Relaxed structures: R-3 Y6WO12(10-11) on P63/mmc BN(0001)

1 cell of Y6WO12(10-11) on 8 of BN(0001), with [01-1-1] along [5-4-10]; the film is strained by +3.6% and +2.8% in the plane and −2.4% along its normal. The learned potential PET-MAD placed the film on the substrate, for up to three pairs of terminations. DFT then relaxed up to 6 Å on each side of the interface, with the rest of the substrate held and the rest of the film rigid, and the same atoms of each slab alone.

The interface (48 B, 48 N, 36 O, 3 W and 18 Y atoms), relaxed in r2SCAN+rVV10:
153
Lattice="-1.2511 6.5011 0 -6.2557 -2.1671 0 0 0 50.4" pbc="T T F"
N -4.988 -1.444 7.142
B -6.239 -0.722 7.142
B -3.737 -0.722 7.142
N -6.239 0.723 7.142
N -3.737 0.723 7.142
N -1.235 0.723 7.142
B -4.988 1.445 7.142
B -2.486 1.445 7.142
N -4.988 2.89 7.142
N -2.486 2.89 7.142
B -6.239 3.612 7.142
B -3.737 3.612 7.142
B -1.234 3.612 7.142
N -3.737 5.057 7.142
N -1.235 5.057 7.142
B -2.486 5.779 7.142
B -5.014 -1.454 10.465
N -6.266 -0.731 10.465
N -3.763 -0.732 10.465
B -6.265 0.713 10.465
B -3.763 0.713 10.465
B -1.261 0.713 10.465
N -5.014 1.436 10.465
N -2.512 1.436 10.465
B -5.014 2.88 10.465
B -2.512 2.88 10.465
N -6.266 3.603 10.465
N -3.763 3.603 10.465
N -1.261 3.603 10.465
B -3.763 5.047 10.465
B -1.261 5.047 10.465
N -2.512 5.77 10.465
N -5.005 -1.445 13.833
B -6.256 -0.722 13.833
B -3.753 -0.722 13.833
N -6.256 0.722 13.833
N -3.753 0.722 13.833
N -1.251 0.722 13.833
B -5.005 1.445 13.833
B -2.502 1.445 13.833
N -5.005 2.889 13.833
N -2.502 2.889 13.833
B -6.256 3.612 13.833
B -3.753 3.612 13.833
B -1.251 3.612 13.833
N -3.753 5.056 13.833
N -1.251 5.056 13.833
B -2.502 5.779 13.833
B -5.005 -1.445 17.069
N -6.256 -0.722 17.069
N -3.753 -0.722 17.069
B -6.256 0.722 17.069
B -3.753 0.722 17.069
B -1.251 0.722 17.069
N -5.005 1.445 17.069
N -2.502 1.445 17.069
B -5.005 2.889 17.069
B -2.502 2.889 17.069
N -6.256 3.612 17.069
N -3.753 3.612 17.069
N -1.251 3.612 17.069
B -3.753 5.056 17.069
B -1.251 5.056 17.069
N -2.502 5.779 17.069
N -4.987 -1.454 20.381
B -6.238 -0.729 20.372
B -3.737 -0.731 20.374
N -6.239 0.713 20.366
N -3.737 0.713 20.381
N -1.234 0.714 20.37
B -4.989 1.435 20.38
B -2.486 1.436 20.373
N -4.988 2.881 20.379
N -2.485 2.88 20.371
B -6.239 3.602 20.372
B -3.736 3.602 20.372
B -1.233 3.602 20.37
N -3.737 5.047 20.371
N -1.234 5.048 20.36
B -2.484 5.77 20.367
N -2.418 5.77 23.417
B -1.157 0.711 23.511
B -2.395 2.894 23.641
B -3.656 5.046 23.594
B -1.168 5.023 23.567
B -4.919 -1.472 23.741
N -2.403 1.433 23.652
B -4.911 2.855 23.707
N -6.167 3.591 23.674
N -3.664 3.606 23.658
N -1.169 3.609 23.664
N -6.174 -0.769 23.811
B -3.671 0.729 23.781
N -4.897 1.438 23.841
N -3.652 -0.742 23.858
B -6.194 0.741 24.235
O -6.319 0.739 25.758
Y -0.612 0.831 26.223
O -2.231 5.198 26.245
O -2.912 0.8 26.667
Y -4.246 5.036 26.746
O -6.26 4.288 27.169
Y -6.973 2.053 27.364
O -3.185 3.297 28.002
W -3.082 1.464 28.43
O -1.091 1.53 28.35
O -4.971 1.306 28.604
O -3.072 -0.577 28.867
Y -5.292 -1.442 29.311
O -1.08 5.089 29.425
O -2.983 1.96 30.272
Y -3.048 4.441 30.291
Y -5.728 1.923 30.785
O -5.214 4.084 30.899
O -5.883 -0.299 31.047
O -1.458 3.793 31.859
O -2.143 -0.602 32.017
Y -1.636 1.568 32.109
Y -4.301 -0.93 32.613
O -4.389 1.538 32.675
O -6.257 -1.607 33.41
Y -2.084 4.933 33.611
O -4.361 4.032 34.041
O -2.389 2.218 34.31
W -4.337 2.131 34.499
O -6.286 2.049 34.69
O -4.312 0.232 34.956
Y -0.334 1.501 35.388
O -2.417 5.873 35.59
O -4.288 2.727 36.324
Y -4.371 5.194 36.388
Y -7.037 2.697 36.891
O -5.279 -1.636 36.982
O -0.959 2.637 37.142
O -2.789 4.562 37.953
O -3.474 0.167 38.111
Y -2.967 2.337 38.203
Y -5.652 -0.177 38.7
O -5.664 2.276 38.71
O -1.348 1.346 39.595
Y -3.351 5.745 39.674
O -5.576 4.819 40.087
O -3.71 2.889 40.399
W -5.579 2.784 40.55
O -1.302 5.023 40.58
O -5.598 0.922 40.987
Y -1.671 2.183 41.765
O -2.434 -0.048 41.897
Y -4.48 -0.79 42.1
O -5.73 3.435 42.317
Y -1.788 5.522 42.723
O -6.383 -0.979 42.975
O -2.308 3.594 43.155

The strained slab of R-3 Y6WO12(10-11) alone (36 O, 3 W and 18 Y atoms), relaxed in r2SCAN+rVV10:
57
Lattice="-1.2511 6.5011 0 -6.2557 -2.1671 0 0 0 30.72" pbc="T T F"
O -6.261 0.696 6.728
O -2.18 5.262 6.892
Y -0.526 0.932 7.136
O -2.829 0.846 7.541
Y -4.086 5.072 7.751
O -6.136 4.338 7.976
Y -6.89 2.122 8.092
O -2.994 3.347 8.871
O -1.013 1.413 9.293
W -2.987 1.494 9.314
O -4.857 1.364 9.463
O -2.986 -0.549 9.777
Y -5.208 -1.457 10.189
O -7.227 2.933 10.26
O -2.905 2.014 11.152
Y -2.921 4.456 11.174
Y -5.615 1.944 11.633
O -5.108 4.1 11.767
O -5.769 -0.276 11.912
O -1.344 3.816 12.723
O -2.029 -0.579 12.881
Y -1.521 1.591 12.973
Y -4.187 -0.908 13.477
O -4.275 1.561 13.539
O -6.143 -1.585 14.274
Y -1.969 4.955 14.476
O -4.247 4.055 14.905
O -2.275 2.241 15.175
W -4.222 2.154 15.364
O -6.172 2.072 15.555
O -4.198 0.255 15.821
Y -6.475 -0.643 16.253
O -2.303 5.895 16.454
O -4.173 2.75 17.189
Y -4.256 5.217 17.252
O -5.165 -1.614 17.846
Y -6.923 2.719 17.755
O -0.844 2.66 18.006
O -2.675 4.584 18.817
O -3.36 0.19 18.976
Y -2.853 2.36 19.067
Y -5.538 -0.154 19.565
O -5.55 2.298 19.574
O -1.234 1.368 20.459
Y -3.237 5.768 20.539
O -5.462 4.842 20.952
O -3.595 2.912 21.264
W -5.464 2.807 21.414
O -1.188 5.046 21.444
O -5.484 0.944 21.852
Y -1.556 2.205 22.63
O -2.32 -0.025 22.761
Y -4.366 -0.767 22.964
O -5.616 3.458 23.182
Y -1.673 5.544 23.587
O -6.269 -0.956 23.84
O -2.193 3.617 24.02

The strained slab of R-3 Y6WO12(10-11) alone (36 O, 3 W and 18 Y atoms), relaxed in r2SCAN+rVV10:
57
Lattice="-1.2511 6.5011 0 -6.2557 -2.1671 0 0 0 30.72" pbc="T T F"
O -2.374 3.101 6.569
Y -6.805 2.027 6.699
O -3.138 -0.451 7.219
O -6.035 0.125 7.162
Y -1.58 1.042 7.189
O -1.742 5.551 7.936
O -5.279 2.621 8.19
Y -3.663 4.207 8.164
Y -4.537 0.503 8.721
O -2.445 1.687 8.999
O -5.338 5.053 9.621
Y -6.77 3.333 9.834
O -6.444 0.891 10.257
O -2.719 3.854 10.492
W -1.854 2.144 10.78
O -0.887 0.414 10.914
O -3.462 1.203 11.309
Y -4.377 5.285 11.611
O -5.809 3.493 11.828
Y -5.42 1.462 12.626
O -1.342 2.468 12.563
Y -6.25 -2.096 13.129
O -4.625 -0.573 13.22
O -3.085 5.305 13.38
O -6.758 2.515 14.191
O -3.966 1.892 14.349
Y -2.341 3.416 14.441
Y -3.172 -0.142 14.945
O -0.99 1.016 15.007
O -4.031 4.327 15.742
Y -5.459 2.543 15.944
O -5.1 0.121 16.373
O -1.401 3.089 16.642
W -0.503 1.359 16.832
O -7.106 3.963 17.023
O -2.159 0.43 17.289
Y -3.05 4.51 17.721
O -4.478 2.724 17.922
O -6.267 -0.468 18.657
Y -4.089 0.693 18.72
O -4.587 5.167 19.253
Y -6.117 3.527 19.369
O -1.774 4.511 19.497
O -5.384 1.584 20.335
O -2.674 1.127 20.526
Y -0.97 2.585 20.502
Y -3.319 5.459 21.01
O -6.294 -1.828 21.126
O -5.172 3.862 21.658
O -2.344 3.679 21.971
Y -3.976 1.888 22.19
W -5.155 -1.535 22.564
O -3.668 -0.402 22.7
O -6.178 0.111 22.855
O -6.903 3.826 23.838
Y -1.509 3.493 23.854
O -3.087 2.314 24.151

The interface (48 B, 48 N, 36 O, 3 W and 18 Y atoms), relaxed in r2SCAN+rVV10:
153
Lattice="-1.2511 6.5011 0 -6.2557 -2.1671 0 0 0 50.4" pbc="T T F"
N -4.988 -1.444 7.12
B -6.239 -0.722 7.12
B -3.737 -0.722 7.12
N -6.239 0.723 7.12
N -3.737 0.723 7.12
N -1.235 0.723 7.12
B -4.988 1.445 7.12
B -2.486 1.445 7.12
N -4.988 2.89 7.12
N -2.486 2.89 7.12
B -6.239 3.612 7.12
B -3.737 3.612 7.12
B -1.234 3.612 7.12
N -3.737 5.057 7.12
N -1.235 5.057 7.12
B -2.486 5.779 7.12
B -5.014 -1.454 10.443
N -6.266 -0.731 10.443
N -3.763 -0.732 10.443
B -6.265 0.713 10.443
B -3.763 0.713 10.443
B -1.261 0.713 10.443
N -5.014 1.436 10.443
N -2.512 1.436 10.443
B -5.014 2.88 10.443
B -2.512 2.88 10.443
N -6.266 3.603 10.443
N -3.763 3.603 10.443
N -1.261 3.603 10.443
B -3.763 5.047 10.443
B -1.261 5.047 10.443
N -2.512 5.77 10.443
N -5.005 -1.445 13.812
B -6.256 -0.722 13.812
B -3.753 -0.722 13.812
N -6.256 0.722 13.812
N -3.753 0.722 13.812
N -1.251 0.722 13.812
B -5.005 1.445 13.812
B -2.502 1.445 13.812
N -5.005 2.889 13.812
N -2.502 2.889 13.812
B -6.256 3.612 13.812
B -3.753 3.612 13.812
B -1.251 3.612 13.812
N -3.753 5.056 13.812
N -1.251 5.056 13.812
B -2.502 5.779 13.812
B -5.005 -1.445 17.047
N -6.256 -0.722 17.047
N -3.753 -0.722 17.047
B -6.256 0.722 17.047
B -3.753 0.722 17.047
B -1.251 0.722 17.047
N -5.005 1.445 17.047
N -2.502 1.445 17.047
B -5.005 2.889 17.047
B -2.502 2.889 17.047
N -6.256 3.612 17.047
N -3.753 3.612 17.047
N -1.251 3.612 17.047
B -3.753 5.056 17.047
B -1.251 5.056 17.047
N -2.502 5.779 17.047
N -1.271 5.082 20.348
N -5.024 -1.419 20.357
B -6.275 -0.697 20.355
B -3.773 -0.697 20.354
N -6.276 0.748 20.357
N -3.773 0.748 20.353
N -1.271 0.748 20.356
B -5.025 1.471 20.354
B -2.522 1.47 20.352
N -5.025 2.915 20.352
N -2.522 2.916 20.359
B -6.277 3.637 20.358
B -3.775 3.638 20.353
B -1.27 3.64 20.355
N -3.774 5.082 20.353
B -2.521 5.803 20.359
B -2.564 2.991 23.458
B -6.311 0.806 23.592
B -3.826 0.816 23.589
B -1.309 0.787 23.618
N -5.068 1.538 23.593
N -2.565 1.541 23.565
B -5.074 2.994 23.645
N -3.805 3.71 23.594
N -1.316 3.671 23.645
B -3.798 5.168 23.646
B -5.055 -1.375 23.691
N -6.315 -0.637 23.682
N -3.814 -0.621 23.662
N -2.569 5.879 23.7
N -6.295 3.711 23.75
B -1.308 5.145 24.158
O -1.349 4.996 25.65
Y -1.851 2.88 26.023
O -4.103 2.126 26.537
O -2.295 0.364 26.941
O -6.094 0.206 27.006
W -4.126 0.38 27.198
O -5.427 4.99 27.388
Y -1.364 6.101 27.547
O -2.196 3.926 27.893
Y -4.209 3.439 28.696
O -4.253 0.925 28.903
O -6.34 2.997 29.278
Y -0.614 2.986 29.25
O -0.75 0.736 29.447
O -2.607 2.695 30.287
O -4.536 4.825 30.464
Y -2.703 0.469 30.592
Y -6.695 4.443 31.05
O -5.532 0.411 31.112
O -2.394 5.933 31.847
Y -3.226 3.805 32.048
O -5.503 2.904 32.478
O -3.531 1.091 32.747
W -5.479 1.004 32.936
O -1.173 3.089 33.127
O -5.455 -0.895 33.393
Y -1.476 0.373 33.825
O -3.56 4.745 34.027
O -5.43 1.599 34.761
Y -5.513 4.066 34.825
Y -1.924 3.736 35.328
O -1.417 5.904 35.419
O -2.101 1.509 35.579
O -3.932 3.434 36.39
O -4.617 -0.961 36.548
Y -4.109 1.209 36.64
Y -0.519 0.878 37.144
O -6.863 1.179 37.206
O -2.475 0.201 37.941
Y -4.557 4.574 38.143
O -6.822 3.648 38.459
O -4.852 1.817 38.84
W -6.839 1.787 38.993
O -2.493 3.858 39.269
O -0.542 2.054 39.502
Y -2.828 1.112 39.937
O -3.599 -0.984 40.137
O -6.729 2.51 40.771
Y -5.503 -1.567 41.054
O -1.456 0.175 41.587
Y -3.271 4.483 41.608
O -3.474 2.142 41.839
O -5.235 4.193 42.543
O -5.929 -0.087 42.621
Y -5.754 2.098 42.602
Y -1.709 1.794 43.087
O -1.68 3.927 43.197

The strained slab of R-3 Y6WO12(10-11) alone (36 O, 3 W and 18 Y atoms), relaxed in r2SCAN+rVV10:
57
Lattice="-1.2511 6.5011 0 -6.2557 -2.1671 0 0 0 30.72" pbc="T T F"
O -1.383 5.042 6.584
O -3.335 1.084 6.899
Y -1.612 3.089 6.863
O -6.024 0.184 7.872
O -5.599 4.743 8.042
W -4.088 0.091 8.171
Y -1.467 6.013 8.543
O -2.192 3.721 8.752
O -2.516 -0.441 9.078
O -4.398 1.207 9.615
Y -4.22 3.669 9.718
Y -6.817 0.899 10.216
O -6.396 3.102 10.204
O -0.646 0.887 10.388
O -2.625 2.804 11.223
Y -2.687 0.553 11.355
O -4.6 4.912 11.475
Y -6.733 4.547 12.004
O -5.57 0.514 12.066
O -2.432 6.037 12.802
Y -3.264 3.909 13.003
O -5.541 3.008 13.432
O -3.569 1.194 13.702
W -5.516 1.107 13.891
O -1.211 3.192 14.082
O -5.492 -0.792 14.348
Y -1.514 0.477 14.78
O -3.597 4.849 14.981
O -5.468 1.703 15.716
Y -5.551 4.17 15.779
Y -1.962 3.84 16.282
O -1.455 6.008 16.373
O -2.139 1.613 16.533
O -3.969 3.538 17.344
O -4.654 -0.857 17.503
Y -4.147 1.313 17.594
Y -0.557 0.981 18.098
O -6.901 1.283 18.16
O -2.512 0.304 18.896
Y -4.595 4.677 19.097
O -6.86 3.752 19.413
O -4.89 1.921 19.794
W -6.877 1.891 19.947
O -2.53 3.962 20.224
O -0.58 2.158 20.457
Y -2.865 1.216 20.892
O -3.637 -0.881 21.091
O -6.767 2.613 21.726
Y -5.54 -1.463 22.008
O -1.494 0.279 22.541
Y -3.309 4.587 22.562
O -3.511 2.245 22.794
O -5.272 4.297 23.497
O -5.967 0.017 23.575
Y -5.792 2.202 23.557
Y -1.747 1.897 24.042
O -1.718 4.03 24.151
